Relaxed structures from a DFT study of an O vacancy near the interface of amorphous Al2O3 on amorphous InGaZnO4

They can include metastable forms and reference structures, such as a clean host or a free molecule. Learned potentials proposed many of the starting structures, and made any amorphous part.

A periodic cell (Al104Ga40In40O315Zn40), relaxed in HSE06:
539
Lattice="11 11 0 -11 11 0 0 0 25.6374" pbc="T T T"
O -3.425 9.468 0.196
O 7.575 9.469 0.217
O 0.261 9.911 0.21
O 0.267 20.919 0.241
Ga -2.706 3.772 0.314
Ga -2.7 14.764 0.3
In 2.57 3.957 0.469
In 2.59 14.954 0.476
O -5.302 7.191 0.636
O 5.683 7.195 0.631
Zn -4.077 11.231 0.661
Zn 6.919 11.236 0.663
Zn -7.455 11.552 0.674
Zn 3.553 11.553 0.678
In -1.598 9.085 1.034
In -1.595 20.083 1.049
O -2.044 5.341 1.106
In -0.072 6.149 1.135
In -7.423 7.519 1.065
In 3.557 7.519 1.066
O 1.376 7.715 1.097
Ga -5.328 16.31 1.054
O -2.023 16.346 1.055
Ga 5.683 16.308 1.08
O 1.391 18.717 1.121
O -5.169 14.233 1.157
O 5.851 14.228 1.172
In -0.044 17.142 1.169
O 3.822 5.397 1.275
O 3.831 16.401 1.268
O -1.928 2.691 1.609
Zn -0.021 2.898 1.622
O -7.663 9.811 1.578
O 3.324 9.805 1.562
O -7.984 13.217 1.614
O 3.055 13.227 1.631
O -1.915 13.704 1.605
Zn -0.005 13.888 1.615
O 0.375 0.97 1.728
O 0.381 11.958 1.714
Zn -9.54 9.647 1.836
Zn 1.447 9.649 1.818
O 0.899 4.5 2.16
O 0.907 15.475 2.2
O -5.198 11.308 2.305
O 5.772 11.298 2.297
O -2.213 10.588 2.44
O -1.358 7.553 2.508
O 8.784 10.572 2.471
O -1.366 18.538 2.518
Ga -5.182 13.127 2.563
Ga 5.789 13.112 2.569
O -4.649 16.575 2.848
O -4.642 5.559 2.87
Zn -2.594 16.815 2.895
Zn -2.566 5.818 2.981
O -6.747 7.684 3.077
O 4.243 7.707 3.076
Ga -0.653 11.305 3.073
Ga 10.348 11.297 3.079
In 4.25 9.894 3.444
Ga -8.205 13.03 3.414
Ga 2.829 13.047 3.43
Zn -2.19 2.865 3.51
O 0.395 9.746 3.48
In -6.757 9.873 3.474
Zn -2.145 13.874 3.519
O 0.381 20.721 3.483
O 1.057 6.764 3.689
O 1.026 17.707 3.721
O 7.146 13.02 3.816
O -3.832 13.077 3.803
O -6.444 13.685 3.826
Ga 1.337 4.918 3.929
Ga -0.279 8.005 3.943
O 4.585 13.677 3.881
Zn -6.061 15.686 3.935
Zn 4.991 15.679 4.033
Ga 1.328 15.862 3.987
Ga -0.286 18.977 3.958
In -3.666 10.915 4.082
In 7.353 10.898 4.132
O -8.147 11.344 4.086
O 2.887 11.363 4.079
O -1.765 15.592 4.249
O 1.607 3.041 4.348
O -1.7 4.524 4.291
Zn 2.85 7.168 4.323
In -5.006 7.314 4.291
In 5.951 7.335 4.292
O -4.98 9.353 4.325
Zn 2.846 18.115 4.268
O 6.004 9.384 4.367
O 1.618 13.999 4.383
O -0.905 1.465 4.471
O 3.178 5.22 4.548
O -0.913 12.459 4.478
O 3.188 16.182 4.589
O -3.123 6.884 4.999
Zn -9.416 10.17 5.024
Zn 1.597 10.245 5.027
O -3.174 17.954 5.019
O -8.051 8.824 5.144
O 2.975 8.9 5.147
O -2.332 10.058 5.469
O 8.73 10.103 5.504
Ga -5.448 13.401 5.484
Ga 5.679 13.394 5.503
O -4.946 15.203 5.533
O 6.209 15.163 5.519
Zn -0.01 3.076 5.609
O -0.413 8.149 5.729
Zn 0.129 13.918 5.715
O -0.408 19.136 5.749
O 0.807 4.968 5.836
O -4.723 11.782 5.768
O 6.437 11.809 5.919
O 0.819 15.896 5.899
In -2.853 16.053 5.913
In -2.804 4.987 5.98
O -5.956 6.83 6.146
O 4.992 6.898 6.147
In 2.686 4.05 6.322
In 2.753 15.086 6.423
In -1.305 11.497 6.479
In 9.722 11.603 6.476
O -7.052 13.311 6.504
In -2.388 8.243 6.605
O 4.116 13.391 6.605
In -2.402 19.285 6.581
Zn 0.247 6.59 6.7
O -10.215 10.752 6.72
O 0.761 10.77 6.705
Zn 0.208 17.53 6.709
O -1.435 2.675 6.95
In -7.169 8.264 6.963
In 3.842 8.388 6.976
O 1.328 2.592 7.147
Zn -8.443 11.941 7.094
O -1.255 13.537 7.068
Zn 2.723 12.001 7.228
O 1.482 13.524 7.245
O -1.628 6.29 7.326
O -6.958 10.368 7.331
Zn -5.475 16.389 7.348
O -1.689 17.353 7.323
O 4.03 10.494 7.447
Zn -5.361 5.573 7.56
O 1.754 7.719 7.576
In -4.798 10.83 7.572
O 1.664 18.671 7.615
In 6.272 10.883 7.733
O -3.63 15.453 7.747
O -4.092 8.82 7.777
O 6.961 8.88 7.818
O -3.636 4.546 7.877
Ga 0.796 9.314 7.856
Ga 0.748 20.28 7.879
O 3.882 4.478 7.979
O -2.785 11.49 7.998
O 3.978 15.597 8.021
O 8.385 11.458 8.137
In -3.023 13.573 8.43
O -0.887 8.934 8.484
O -5.092 12.865 8.483
In 8.078 13.632 8.514
Ga -6.751 13.693 8.467
Ga 4.474 13.827 8.508
O 6.101 12.936 8.614
O -0.958 20.056 8.583
In 0.238 3.077 8.83
In 0.159 13.732 8.866
Zn -2.476 16.543 8.941
Zn -2.375 5.58 9.021
O -7.855 12.21 9.045
O -6.913 8.281 9.063
O 4.113 8.409 9.084
O 5.811 6.105 9.237
Ga -7.275 10.17 9.203
O 3.382 12.372 9.262
O -9.164 9.762 9.363
O 1.832 9.85 9.361
Ga 3.71 10.331 9.365
O -5.127 6.232 9.478
O -1.542 14.887 9.53
O -0.135 1.161 9.562
O -1.541 3.832 9.634
Zn 2.264 7.581 9.555
In 6.206 8.132 9.611
Zn 2.192 18.538 9.589
In -4.663 8.282 9.767
O -0.596 12.051 9.845
O 5.579 10.459 9.898
O 1.685 3.884 10.048
O -5.595 10.452 9.965
In -2.398 10.771 10.027
In 9.287 10.945 9.956
Ga -0.873 8.039 10.122
Zn -9.447 11.533 10.116
O 1.605 14.69 10.05
Ga -1.108 18.901 10.076
O -2.776 18.069 10.17
O -2.457 7.073 10.289
O -6.499 14.346 10.349
O 0.33 17.831 10.312
Ga 4.672 5.223 10.356
O 0.555 6.925 10.376
O 4.535 14.442 10.353
Ga 4.629 16.284 10.441
Zn 6.087 12.38 10.546
Zn -5.16 12.478 10.501
O -3.238 12.838 10.491
Zn 0.73 10.882 10.639
O 8.057 12.559 10.589
O 3.219 6.378 10.769
Ga 2.881 13.535 10.833
O 2.967 17.248 10.819
Ga 2.845 2.976 11.218
O -1.328 20.368 11.246
O -0.634 9.481 11.359
In 1.037 16.163 11.417
O 1.914 12.078 11.515
In -1.929 14.048 11.458
In 1.248 5.342 11.61
In -1.76 2.829 11.735
O -8.831 12.355 11.712
O -7.667 9.214 11.842
O 3.444 9.316 11.812
O 5.932 8.391 11.93
Zn -3.526 17.314 11.933
O 5.441 5.842 12.015
Ga 4.242 7.448 11.974
Zn -2.778 6.329 12.056
Ga -6.936 7.361 12.103
O -5.189 8.32 12.058
Zn -5.98 10.234 12.106
Zn 5.133 10.278 12.205
O 5.014 16.733 12.217
O -0.038 3.731 12.269
O -5.767 12.128 12.293
O 5.262 12.19 12.254
O -0.176 14.537 12.291
O -2.871 4.519 12.395
O -2.825 15.624 12.437
O 2.887 4.226 12.536
O 2.968 14.107 12.716
O -0.847 1.079 12.784
Ga -1.224 19.895 13.032
Ga 0.97 1.229 13.086
Ga -0.985 9.012 13.097
O -2.538 7.906 13.192
O -2.709 18.727 13.2
Ga -8.746 9.117 13.335
Ga 1.97 12.577 13.255
O 0.513 19.216 13.293
Zn 4.466 4.737 13.448
Ga 2.475 9.154 13.399
Zn 4.178 15.475 13.442
O 0.84 16.397 13.542
O 0.577 5.672 13.631
O 3.368 7.38 13.551
O 0.721 8.384 13.602
O 2.998 18.305 13.585
Ga -4.271 8.435 13.737
Ga -4.89 12.833 13.686
Ga 5.974 12.993 13.703
O -2.984 13.058 13.681
Ga 6.696 8.414 13.771
O 7.821 13.167 13.751
O 6.274 10.16 14.05
O -9.495 10.707 13.968
O 1.95 10.884 13.986
O -4.995 14.653 13.956
Al -3.201 15.018 14.041
Al -3.217 4.039 14.059
Al 0.112 4.018 14.062
O -4.575 10.19 14.104
O 5.908 14.796 14.093
Al 0.033 14.889 14.056
O 1.06 2.534 14.315
O 0.698 13.247 14.396
O 9.516 9.899 14.533
O -1.333 10.107 14.541
Al 0.799 17.879 14.452
Al 0.723 6.992 14.706
O -1.522 3.803 14.825
In 9.328 12.034 14.775
O -1.562 14.775 14.905
O -3.47 5.595 14.988
In -1.614 12.149 15.01
O -3.513 16.524 15.047
O -7.864 9.201 15.12
O -5.234 7.562 15.184
O 3.214 9.179 15.216
O 4.212 5.645 15.324
Al -7.412 7.458 15.348
O 5.824 7.581 15.261
O 4.097 16.654 15.311
Al 3.722 7.457 15.358
O -5.527 12.411 15.421
O 5.314 12.412 15.38
O -0.73 18.129 15.372
O -0.757 7.275 15.616
Al -5.16 5.656 15.696
Al -9.018 10.387 15.709
Al -4.708 10.871 15.711
Al 6.202 10.895 15.655
O 3.148 3.359 15.836
O 2.058 6.719 15.767
Al 2.088 10.419 15.756
O 3.053 14.357 15.771
O 1.925 17.723 15.785
Al -5.117 16.697 15.878
Al -1.07 19.86 15.898
O 0.733 4.26 16.05
Al -1.12 9.027 15.999
O 0.669 15.216 16.024
Al -2.255 17.422 15.954
Al 1.448 2.509 16.067
Al 2.528 5.001 16.097
Al -2.339 6.514 16.063
Al 2.45 16.02 16.093
O 7.838 11.313 16.193
Al 1.363 13.494 16.154
O -2.781 8.302 16.291
O -3.076 11.283 16.317
O -8.744 11.974 16.313
O -0.447 1.865 16.431
O 0.517 9.7 16.384
O 2.262 12.018 16.375
Al -6.323 13.716 16.413
Al 4.611 13.755 16.404
O -2.676 19.154 16.367
O 0.477 20.592 16.392
Al -1.159 3.56 16.641
O -0.444 12.891 16.631
Al -1.15 14.609 16.742
O 5.752 15.113 16.748
O -5.444 9.709 16.791
O 5.607 9.708 16.802
O -5.199 15.081 16.78
Al -4.458 8.185 16.893
Al 6.635 8.198 16.946
O -2.024 5.138 17.165
O 8.088 13.815 17.214
O -2.023 16.166 17.203
O -4.258 6.372 17.298
O -7.042 7.622 17.283
O 4.009 7.613 17.313
O -2.882 13.813 17.282
O -4.319 17.368 17.409
Al -3.701 4.348 17.577
Al -3.678 15.345 17.639
O -8.268 10.128 17.676
O 2.776 10.153 17.688
Al 7.919 12.154 17.75
Al -6.8 9.273 17.826
Al 4.237 9.271 17.824
O 2.563 5.179 17.868
Al -3.077 12.165 17.853
O -6.681 12.904 17.925
O 4.314 12.966 17.939
O 2.519 16.177 17.863
O 1.561 2.572 18.046
Al 1.008 9.588 18.106
Al -8.352 12.037 18.141
O 1.561 13.608 18.101
Al 0.977 20.554 18.118
Al 2.661 12.074 18.188
Al 2.753 6.852 18.331
Al 2.739 17.846 18.344
O -0.654 3.506 18.47
O 1.402 7.94 18.54
Al -0.09 1.783 18.625
Al 1.179 4.29 18.638
O -0.766 9.11 18.59
O 6.508 11.538 18.631
O -0.65 14.541 18.554
O 1.401 18.928 18.602
O -4.247 8.465 18.685
O 6.818 8.497 18.718
O -4.503 11.519 18.655
O 9.344 11.81 18.732
Al -0.095 12.802 18.685
Al 1.178 15.31 18.718
O -0.756 20.087 18.678
O -10.104 11.204 18.822
O 0.914 11.222 18.845
O -1.654 11.833 18.829
O 0.152 5.739 18.882
O 0.148 16.753 18.957
Al -3.768 6.763 19.121
Al -1.515 5.043 19.181
Al -3.759 17.782 19.175
O -3.515 4.748 19.295
O -2.027 6.83 19.281
Al -0.276 7.433 19.258
Al -1.515 16.057 19.282
Al -0.282 18.444 19.344
O -3.491 15.731 19.355
O -2.03 17.823 19.399
Al -5.878 12.488 19.476
Al 5.154 12.512 19.467
O -6.44 9.326 19.612
O 4.584 9.332 19.614
Al -1.501 10.295 19.679
Al 9.493 10.322 19.677
Al -4.611 9.936 19.78
Al 6.405 9.965 19.787
O 3.471 6.734 19.95
O -7.65 11.864 19.88
O 3.377 11.885 19.889
O 3.488 17.713 19.948
O 1.885 4.238 20.349
O -5.025 6.377 20.328
O 5.964 6.379 20.346
O 0.466 1.922 20.427
O -5.006 13.791 20.449
O 1.913 15.244 20.389
O -2.999 10.145 20.497
O 8.003 10.201 20.519
O 0.482 12.922 20.475
O 6.021 13.799 20.453
Al -6.136 7.749 20.727
Al 4.862 7.756 20.738
Al -10.017 11.208 20.719
Al 0.99 11.2 20.739
O 2.082 9.759 20.84
Al -4.838 15.615 20.792
Al 6.179 15.618 20.778
O -1.224 4.715 20.918
O -8.939 9.758 20.854
Al -7.239 10.445 20.945
Al 3.782 10.46 20.939
O -5.425 11.333 20.876
O 5.591 11.348 20.869
O 0.126 7.475 20.985
O -1.198 15.69 20.995
Al 2.959 5.47 21.057
O -0.544 10.383 21.102
Al 2.982 16.481 21.092
O 0.12 18.469 21.066
O -0.557 21.414 21.108
O -4.788 8.769 21.434
O 6.223 8.776 21.441
Al 1.299 2.995 21.478
Al 1.328 14 21.512
O 4.388 4.568 21.63
O 4.406 15.563 21.642
Al 0.064 5.783 21.789
Al 1.673 8.17 21.765
Al -4.402 12.651 21.816
Al 6.624 12.655 21.817
Al 1.672 19.184 21.796
Al 0.089 16.774 21.864
O -7.367 8.265 21.989
O 3.627 8.252 21.994
O 1.832 6.277 22.147
Al -3.41 9.612 22.128
Al 7.602 9.62 22.136
O 1.864 17.296 22.182
O -3.796 4.856 22.293
O -2.743 13.341 22.25
O 8.284 13.347 22.252
O -3.81 15.857 22.306
Al -2.107 4.206 22.38
Al -2.137 15.192 22.412
O -9.991 11.498 22.528
O 1.017 11.462 22.547
O 2.72 13.439 22.508
O -8.305 13.467 22.502
O 0.416 3.969 22.624
O 3.881 10.928 22.746
O 0.498 14.999 22.667
O -7.133 10.938 22.75
Al -0.388 10.241 22.882
Al -6.848 14.368 22.91
Al 4.169 14.354 22.913
Al -0.384 21.264 22.882
O -1.941 9.075 22.979
O 9.069 9.081 22.99
O -4.011 11.099 22.995
O 6.997 11.104 23
O -1.21 5.945 23.061
O -5.391 13.389 23.12
O 5.63 13.386 23.123
O -1.198 16.936 23.123
O 0.767 8.85 23.261
Al 2.488 11.841 23.313
Al -8.524 11.862 23.306
O 0.78 19.887 23.288
O -5.959 6.457 23.574
O 5.038 6.457 23.581
Al -6.849 7.917 23.623
Al 4.153 7.922 23.626
Al -4.418 5.754 23.7
Al -1.72 7.461 23.745
Al -5.65 10.837 23.726
Al 5.361 10.842 23.727
Al -4.417 16.769 23.708
Al -1.713 18.469 23.768
Al -2.301 12.723 23.866
Al 8.714 12.744 23.876
O -1.689 3.559 24.208
O -3.415 7.159 24.177
O -5.631 9.129 24.228
O 5.371 9.135 24.232
O -1.007 11.533 24.17
O 10.002 11.544 24.184
O -1.682 14.539 24.19
O -3.415 18.172 24.185
Al 0.097 3.93 24.322
Al 0.099 14.939 24.342
O -6.934 14.484 24.671
O 4.076 14.476 24.674
O 2.832 8.049 24.75
O 2.835 19.05 24.757
Al 1.044 8.393 24.998
O -8.859 11.535 24.96
O 2.149 11.535 24.967
Al -5.288 13.642 25.015
Al 5.727 13.648 25.02
Al 1.047 19.408 25.018
O -4.309 4.613 25.096
O -4.303 15.621 25.094
O 0.989 5.139 25.203
O -0.739 7.663 25.209
Al -4.443 8.214 25.179
Al 6.555 8.223 25.187
O -5.809 11.813 25.21
O 5.195 11.818 25.21
O -3.498 12.961 25.172
O 7.508 12.958 25.176
O 0.998 16.132 25.241
O -0.727 18.676 25.229
O 0.575 2.576 25.331
O 0.574 13.568 25.328
Al 0.439 0.749 25.501
Al 0.439 11.743 25.489
